Relaxed structures from a DFT study of Pb on Si's site at the 30° Shockley partial in Si (Fd-3m)

They can include metastable forms and reference structures, such as a clean host or a free molecule. Learned potentials proposed many of the starting structures, and made any amorphous part.

The defect in the dipole's cell (PbSi575, charge +2), relaxed in r2SCAN:
576
Lattice="20.5541 -18.8822 0.9265 19.5229 18.8822 -0.7957 0 0 15.3992" pbc="T T T"
Si 11.995 9.019 -0.318
Si 27.567 9.826 -0.267
Si 16.498 5.887 -0.152
Si 25.381 6.674 -0.178
Si 25.361 9.024 -0.188
Si 14.234 9.802 -0.201
Si 14.265 12.17 -0.178
Si 16.549 3.529 -0.086
Si 23.226 3.53 -0.074
Si 23.171 5.885 -0.128
Si 18.724 6.665 -0.125
Si 18.706 9.023 -0.14
Si 20.929 9.805 -0.138
Si 20.94 12.164 -0.108
Si 23.158 12.95 -0.137
Si 16.504 12.95 -0.116
Si 23.198 15.307 -0.067
Si 21.017 2.741 -0.049
Si 16.57 15.311 -0.036
Si 18.809 16.105 -0.018
Si 12.377 -0.411 0.139
Si 18.913 -0.398 0.081
Si 14.55 0.387 0.067
Si 21.118 0.386 0.06
Si 12.421 -2.778 0.265
Si 25.756 -2.742 0.251
Si 28.063 -6.708 0.404
Si 10.288 -6.034 0.434
Si 10.282 -3.726 0.434
Pb 30.349 -3.422 0.387
Si 30.325 -6.044 0.511
Si 8.047 -6.725 0.552
Si 5.879 -2.771 0.666
Si 5.955 -0.391 0.843
Si 32.824 -2.653 0.871
Si 3.789 0.411 0.94
Si 39.557 -0.409 1.07
Si 37.365 0.397 1.127
Si 4.066 2.764 1.166
Si 6.333 3.528 1.242
Si 32.874 -0.331 1.308
Si 6.377 5.891 1.321
Si 33.12 3.607 1.441
Si 33.136 5.946 1.486
Si 8.627 6.64 1.521
Si 28.702 6.718 1.609
Si 28.688 9.056 1.63
Si 10.886 9.802 1.598
Si 9.185 -0.623 1.713
Si 10.949 2.693 1.679
Si 30.912 2.865 1.657
Si 13.136 5.874 1.68
Si 26.504 5.901 1.735
Si 15.357 9.026 1.737
Si 24.252 9.801 1.746
Si 13.173 3.512 1.761
Si 26.547 3.548 1.786
Si 19.841 5.881 1.808
Si 15.366 6.664 1.758
Si 22.058 6.664 1.798
Si 22.037 9.018 1.784
Si 17.589 9.806 1.782
Si 17.609 12.167 1.813
Si 24.253 12.151 1.771
Si 19.837 12.952 1.825
Si 24.477 0.392 1.938
Si 17.678 2.743 1.861
Si 24.349 2.747 1.85
Si 19.896 3.525 1.866
Si 19.895 15.31 1.904
Si 22.117 16.108 1.879
Si 15.594 -0.401 2.041
Si 22.271 -0.399 1.976
Si 28.817 -0.346 1.966
Si 11.245 0.368 2.037
Si 17.8 0.39 2.003
Si 17.967 -16.115 2.104
Si 20.191 -15.32 2.081
Si 20.174 -3.535 2.112
Si 15.724 -2.755 2.128
Si 22.391 -2.754 2.118
Si 20.243 -12.961 2.158
Si 15.825 -12.158 2.21
Si 22.472 -12.18 2.171
Si 15.824 -9.808 2.234
Si 22.488 -9.818 2.202
Si 18.04 -9.028 2.197
Si 24.72 -9.043 2.246
Si 18.017 -6.673 2.182
Si 24.711 -6.678 2.224
Si 13.57 -5.906 2.244
Si 20.234 -5.892 2.172
Si 13.524 -3.552 2.192
Si 26.867 -3.527 2.24
Si 26.944 -5.893 2.304
Si 9.17 -2.882 2.325
Si 30.902 0.603 2.273
Si 29.2 -9.862 2.405
Si 11.388 -9.065 2.35
Si 11.374 -6.727 2.37
Si 31.465 -6.71 2.49
Si 6.942 -5.955 2.495
Si 6.962 -3.616 2.542
Si 29.033 -2.639 2.456
Si 33.707 -5.919 2.666
Si 7.257 0.367 2.694
Si 33.808 -3.555 2.789
Si 36.055 -2.778 2.844
Si 2.721 -0.405 2.857
Si 0.529 0.4 2.915
Si 36.305 -0.419 3.051
Si 34.15 0.412 3.161
Si 7.479 2.705 3.151
Si 34.211 2.784 3.325
Si 32.03 6.717 3.429
Si 9.748 3.43 3.537
Si 29.795 3.716 3.545
Si 9.753 5.819 3.479
Si 29.79 6.025 3.545
Si 12.001 9.005 3.545
Si 11.992 6.631 3.585
Si 27.582 9.811 3.582
Si 14.316 2.734 3.727
Si 27.644 2.795 3.724
Si 16.493 5.882 3.699
Si 23.181 5.884 3.72
Si 18.719 6.663 3.725
Si 25.392 6.677 3.668
Si 18.705 9.023 3.709
Si 25.367 9.028 3.66
Si 14.234 9.804 3.654
Si 20.929 9.806 3.711
Si 14.256 12.175 3.681
Si 20.946 12.166 3.74
Si 16.499 12.948 3.742
Si 23.167 12.953 3.71
Si 21.025 2.743 3.799
Si 16.542 3.524 3.766
Si 23.234 3.529 3.773
Si 16.579 15.308 3.841
Si 23.22 15.311 3.778
Si 18.808 16.105 3.847
Si 18.953 -0.396 3.918
Si 25.523 -0.396 3.912
Si 14.437 0.384 3.948
Si 21.159 0.388 3.897
Si 27.687 0.436 3.853
Si 21.279 -16.115 4.003
Si 23.519 -15.322 4.022
Si 19.054 -2.751 4.027
Si 12.224 -0.429 4.046
Si 16.893 -15.306 4.052
Si 16.924 -12.952 4.12
Si 23.579 -12.961 4.1
Si 19.142 -12.17 4.091
Si 19.148 -9.813 4.12
Si 21.371 -9.034 4.123
Si 21.351 -6.676 4.106
Si 16.904 -5.894 4.107
Si 23.576 -5.898 4.134
Si 16.846 -3.54 4.052
Si 23.501 -3.54 4.075
Si 12.414 -2.774 4.121
Si 25.713 -2.748 4.118
Si 25.82 -12.188 4.163
Si 12.509 -9.833 4.247
Si 25.845 -9.82 4.184
Si 14.715 -9.03 4.168
Si 14.693 -6.68 4.157
Si 28.086 -9.044 4.301
Si 28.093 -6.663 4.254
Si 10.245 -5.914 4.291
Si 30.33 -5.843 4.35
Si 10.223 -3.553 4.296
Si 30.344 -3.45 4.319
Si 8.045 -6.724 4.403
Si 5.921 -2.789 4.508
Si 6.135 -0.428 4.631
Si 32.637 -2.728 4.667
Si 3.927 0.394 4.744
Si 30.94 0.609 4.726
Si 32.996 -0.399 5.038
Si 39.502 -0.408 4.962
Si 37.309 0.398 5.034
Si 4.087 2.757 5.005
Si 6.348 3.521 5.075
Si 6.388 5.889 5.162
Si 33.134 3.618 5.265
Si 33.141 5.954 5.333
Si 30.934 2.863 5.376
Si 8.633 6.645 5.365
Si 10.877 9.838 5.43
Si 10.922 2.679 5.545
Si 13.129 5.859 5.538
Si 28.698 6.723 5.507
Si 28.688 9.06 5.503
Si 13.16 3.493 5.618
Si 26.536 3.563 5.645
Si 26.496 5.913 5.597
Si 15.361 6.655 5.61
Si 22.06 6.664 5.642
Si 15.357 9.02 5.588
Si 22.036 9.018 5.631
Si 17.59 9.8 5.633
Si 24.251 9.801 5.594
Si 24.25 12.149 5.624
Si 28.986 -0.357 5.689
Si 17.681 2.745 5.707
Si 24.342 2.749 5.709
Si 19.897 3.527 5.712
Si 19.843 5.882 5.654
Si 17.613 12.161 5.662
Si 19.842 12.949 5.673
Si 22.132 16.109 5.723
Si 15.629 -0.403 5.844
Si 17.825 0.391 5.822
Si 24.44 0.393 5.831
Si 19.909 15.308 5.752
Si 20.186 -15.318 5.94
Si 22.243 -0.4 5.855
Si 17.961 -16.115 5.966
Si 20.241 -12.959 6.011
Si 22.469 -12.174 6.025
Si 18.04 -9.027 6.049
Si 18.014 -6.673 6.037
Si 20.23 -5.893 6.025
Si 13.53 -3.556 6.039
Si 20.163 -3.537 5.969
Si 15.727 -2.757 5.968
Si 22.375 -2.754 5.978
Si 11.09 0.348 5.986
Si 15.828 -12.154 6.057
Si 15.824 -9.805 6.085
Si 22.49 -9.813 6.051
Si 24.723 -9.034 6.098
Si 24.716 -6.67 6.072
Si 13.576 -5.909 6.086
Si 26.95 -5.88 6.148
Si 26.914 -3.512 6.061
Si 11.389 -9.066 6.175
Si 11.378 -6.73 6.171
Si 29.153 -2.69 6.152
Si 29.204 -9.855 6.252
Si 31.447 -6.66 6.317
Si 6.936 -5.957 6.349
Si 9.145 -2.872 6.301
Si 6.946 -3.62 6.421
Si 33.691 -5.9 6.522
Si 33.734 -3.53 6.613
Si 7.093 0.398 6.646
Si 35.998 -2.766 6.681
Si 2.785 -0.404 6.656
Si 0.591 0.4 6.728
Si 36.158 -0.402 6.941
Si 9.142 -0.62 6.957
Si 7.45 2.726 7.02
Si 33.949 0.42 7.055
Si 34.161 2.783 7.175
Si 9.746 5.829 7.331
Si 32.031 6.719 7.278
Si 9.733 3.441 7.392
Si 29.852 3.548 7.38
Si 29.831 5.908 7.388
Si 11.985 6.646 7.429
Si 11.993 9.026 7.381
Si 27.567 9.827 7.432
Si 16.5 5.886 7.548
Si 25.377 6.684 7.521
Si 25.359 9.03 7.512
Si 14.232 9.808 7.498
Si 14.257 12.177 7.522
Si 27.85 0.423 7.626
Si 14.332 2.729 7.573
Si 27.659 2.771 7.554
Si 16.55 3.528 7.614
Si 23.221 3.533 7.624
Si 23.169 5.887 7.571
Si 18.725 6.664 7.575
Si 18.708 9.022 7.56
Si 20.931 9.804 7.562
Si 20.941 12.162 7.592
Si 23.16 12.949 7.562
Si 16.5 12.951 7.584
Si 23.205 15.306 7.633
Si 25.636 -0.394 7.726
Si 21.013 2.743 7.65
Si 16.562 15.311 7.664
Si 18.805 16.106 7.682
Si 21.295 -16.114 7.847
Si 12.377 -0.412 7.839
Si 18.908 -0.397 7.779
Si 14.551 0.384 7.767
Si 21.113 0.388 7.757
Si 16.863 -15.318 7.905
Si 23.532 -15.322 7.862
Si 23.586 -12.962 7.944
Si 19.134 -12.175 7.943
Si 16.83 -3.538 7.905
Si 23.526 -3.535 7.911
Si 19.035 -2.752 7.878
Si 25.754 -2.746 7.948
Si 16.912 -12.959 7.971
Si 25.827 -12.193 8.007
Si 19.148 -9.816 7.97
Si 25.848 -9.823 8.032
Si 14.708 -9.033 8.019
Si 21.372 -9.034 7.973
Si 14.681 -6.683 8.011
Si 21.355 -6.674 7.955
Si 16.892 -5.893 7.959
Si 23.581 -5.894 7.981
Si 12.421 -2.779 7.965
Si 12.493 -9.817 8.098
Si 28.086 -9.042 8.149
Si 28.09 -6.661 8.102
Si 10.288 -6.033 8.134
Si 10.283 -3.725 8.133
Si 30.331 -3.446 8.136
Si 30.325 -5.838 8.204
Si 8.048 -6.724 8.251
Si 5.885 -2.771 8.365
Si 32.601 -2.718 8.538
Si 5.957 -0.39 8.543
Si 3.792 0.413 8.64
Si 39.555 -0.408 8.77
Si 37.362 0.396 8.829
Si 4.069 2.766 8.865
Si 6.335 3.532 8.941
Si 32.823 -0.377 8.99
Si 6.38 5.896 9.02
Si 33.117 3.609 9.139
Si 33.135 5.948 9.185
Si 8.628 6.646 9.218
Si 28.701 6.721 9.308
Si 28.687 9.059 9.329
Si 10.878 9.835 9.279
Si 9.186 -0.624 9.412
Si 10.95 2.692 9.378
Si 30.907 2.877 9.351
Si 13.139 5.869 9.373
Si 26.5 5.91 9.43
Si 15.358 9.028 9.435
Si 24.252 9.802 9.448
Si 24.345 2.749 9.546
Si 13.175 3.509 9.458
Si 26.54 3.56 9.475
Si 19.841 5.881 9.509
Si 15.367 6.665 9.457
Si 22.058 6.664 9.498
Si 22.037 9.018 9.485
Si 17.59 9.806 9.48
Si 17.608 12.166 9.51
Si 24.254 12.152 9.472
Si 19.837 12.951 9.523
Si 28.83 -0.373 9.633
Si 24.471 0.393 9.629
Si 17.677 2.743 9.562
Si 19.895 3.525 9.567
Si 19.902 15.31 9.596
Si 22.122 16.108 9.575
Si 15.594 -0.402 9.741
Si 22.265 -0.398 9.67
Si 11.246 0.368 9.736
Si 17.799 0.39 9.703
Si 17.967 -16.116 9.804
Si 20.191 -15.32 9.781
Si 20.165 -3.536 9.807
Si 15.722 -2.756 9.83
Si 22.378 -2.753 9.807
Si 20.243 -12.961 9.858
Si 15.823 -12.158 9.91
Si 22.472 -12.179 9.871
Si 15.823 -9.808 9.934
Si 22.489 -9.818 9.9
Si 18.039 -9.028 9.896
Si 24.721 -9.041 9.945
Si 18.015 -6.674 9.882
Si 24.709 -6.678 9.922
Si 13.57 -5.905 9.944
Si 20.232 -5.892 9.871
Si 13.523 -3.552 9.893
Si 26.898 -3.527 9.911
Si 11.388 -9.062 10.05
Si 26.94 -5.891 9.998
Si 9.171 -2.882 10.025
Si 29.125 -2.704 9.972
Si 30.891 0.619 9.96
Si 29.203 -9.854 10.101
Si 11.374 -6.725 10.071
Si 31.45 -6.662 10.165
Si 6.943 -5.955 10.195
Si 6.964 -3.617 10.243
Si 33.698 -5.907 10.366
Si 7.258 0.368 10.393
Si 33.745 -3.541 10.451
Si 36.016 -2.775 10.52
Si 2.722 -0.405 10.555
Si 0.53 0.4 10.613
Si 36.289 -0.421 10.746
Si 34.121 0.381 10.844
Si 7.479 2.706 10.85
Si 34.2 2.763 11.016
Si 32.029 6.719 11.127
Si 9.748 3.431 11.235
Si 29.793 3.721 11.242
Si 9.754 5.82 11.175
Si 29.788 6.029 11.244
Si 12.002 9.004 11.218
Si 11.993 6.63 11.271
Si 14.232 9.809 11.349
Si 27.582 9.811 11.283
Si 14.316 2.734 11.426
Si 27.642 2.797 11.397
Si 16.493 5.882 11.398
Si 23.181 5.884 11.42
Si 18.719 6.664 11.425
Si 25.393 6.676 11.369
Si 18.705 9.023 11.408
Si 25.367 9.027 11.362
Si 20.929 9.806 11.411
Si 14.253 12.181 11.378
Si 20.946 12.166 11.439
Si 16.498 12.95 11.437
Si 23.167 12.953 11.41
Si 27.672 0.44 11.502
Si 21.025 2.743 11.499
Si 16.542 3.524 11.466
Si 23.234 3.528 11.473
Si 16.578 15.311 11.507
Si 23.22 15.311 11.477
Si 18.808 16.105 11.529
Si 18.953 -0.396 11.618
Si 25.512 -0.394 11.601
Si 14.438 0.384 11.649
Si 21.159 0.388 11.596
Si 21.28 -16.115 11.701
Si 16.883 -15.316 11.749
Si 23.52 -15.321 11.721
Si 19.054 -2.751 11.727
Si 12.224 -0.429 11.746
Si 16.919 -12.958 11.818
Si 23.579 -12.961 11.799
Si 19.138 -12.174 11.79
Si 19.146 -9.816 11.819
Si 21.37 -9.036 11.821
Si 21.349 -6.678 11.805
Si 16.904 -5.894 11.808
Si 23.574 -5.901 11.831
Si 16.846 -3.54 11.753
Si 23.496 -3.543 11.75
Si 12.414 -2.774 11.823
Si 25.705 -2.747 11.778
Si 25.82 -12.189 11.862
Si 12.509 -9.831 11.946
Si 25.845 -9.821 11.883
Si 14.715 -9.029 11.868
Si 14.693 -6.679 11.857
Si 28.091 -6.665 11.947
Si 30.342 -3.453 11.936
Si 28.086 -9.045 11.999
Si 10.245 -5.913 11.991
Si 10.223 -3.553 11.998
Si 8.045 -6.724 12.104
Si 30.327 -5.845 12.052
Si 5.921 -2.79 12.207
Si 6.136 -0.429 12.33
Si 32.626 -2.732 12.373
Si 3.927 0.392 12.442
Si 30.932 0.62 12.413
Si 32.979 -0.402 12.742
Si 39.498 -0.409 12.656
Si 37.304 0.397 12.726
Si 4.086 2.755 12.704
Si 6.348 3.518 12.774
Si 6.386 5.885 12.86
Si 33.133 3.618 12.957
Si 33.141 5.954 13.029
Si 30.932 2.868 13.074
Si 8.632 6.64 13.062
Si 10.889 9.806 13.112
Si 10.921 2.68 13.244
Si 13.127 5.863 13.232
Si 28.699 6.721 13.208
Si 28.688 9.058 13.204
Si 28.945 -0.3 13.345
Si 13.158 3.497 13.315
Si 26.542 3.55 13.338
Si 26.499 5.902 13.294
Si 15.36 6.656 13.308
Si 22.06 6.663 13.343
Si 15.355 9.02 13.283
Si 22.036 9.017 13.332
Si 17.588 9.802 13.33
Si 24.251 9.799 13.295
Si 24.249 12.148 13.325
Si 17.682 2.745 13.407
Si 24.344 2.747 13.408
Si 19.899 3.526 13.413
Si 19.843 5.882 13.355
Si 17.612 12.163 13.358
Si 19.841 12.95 13.371
Si 19.902 15.309 13.444
Si 22.127 16.108 13.419
Si 15.63 -0.402 13.546
Si 17.827 0.391 13.523
Si 24.441 0.392 13.528
Si 20.184 -15.319 13.637
Si 29.028 -2.62 13.637
Si 22.244 -0.401 13.553
Si 17.958 -16.116 13.661
Si 20.239 -12.96 13.71
Si 22.467 -12.176 13.723
Si 22.487 -9.815 13.75
Si 18.041 -9.027 13.748
Si 18.015 -6.673 13.736
Si 20.232 -5.893 13.724
Si 13.531 -3.556 13.74
Si 20.172 -3.536 13.666
Si 26.855 -3.518 13.727
Si 15.729 -2.756 13.67
Si 22.388 -2.755 13.67
Si 11.089 0.349 13.685
Si 15.828 -12.155 13.755
Si 15.825 -9.805 13.784
Si 24.72 -9.039 13.796
Si 24.714 -6.674 13.771
Si 13.576 -5.909 13.786
Si 26.95 -5.888 13.843
Si 29.203 -9.861 13.949
Si 11.389 -9.067 13.876
Si 11.378 -6.73 13.872
Si 31.463 -6.706 13.996
Si 6.936 -5.957 14.05
Si 9.144 -2.872 14.002
Si 6.944 -3.62 14.122
Si 33.695 -5.901 14.228
Si 33.786 -3.527 14.296
Si 7.091 0.397 14.345
Si 36.036 -2.767 14.358
Si 2.783 -0.405 14.354
Si 0.587 0.397 14.424
Si 36.162 -0.402 14.636
Si 9.142 -0.62 14.656
Si 33.957 0.435 14.745
Si 7.449 2.725 14.72
Si 34.165 2.793 14.868
Si 9.746 5.827 15.03
Si 32.032 6.716 14.977
Si 9.732 3.441 15.092
Si 29.855 3.541 15.084
Si 29.832 5.903 15.089
Si 11.986 6.641 15.129
Si 27.845 0.418 15.333
Si 14.33 2.734 15.273
Si 27.662 2.765 15.258
Si 25.631 -0.393 15.427
Si 21.29 -16.118 15.544
Si 16.867 -15.314 15.602
Si 23.527 -15.33 15.561
Si 23.578 -12.972 15.643
Si 19.135 -12.174 15.642
Si 16.837 -3.538 15.604
Si 23.53 -3.535 15.613
Si 19.046 -2.752 15.578
Si 16.914 -12.956 15.67
Si 25.818 -12.209 15.706
Si 19.149 -9.815 15.669
Si 25.832 -9.846 15.731
Si 14.708 -9.034 15.719
Si 21.373 -9.033 15.672
Si 14.682 -6.683 15.71
Si 21.357 -6.674 15.654
Si 16.894 -5.893 15.659
Si 23.584 -5.894 15.681
Si 12.494 -9.819 15.797
Si 28.065 -9.077 15.849
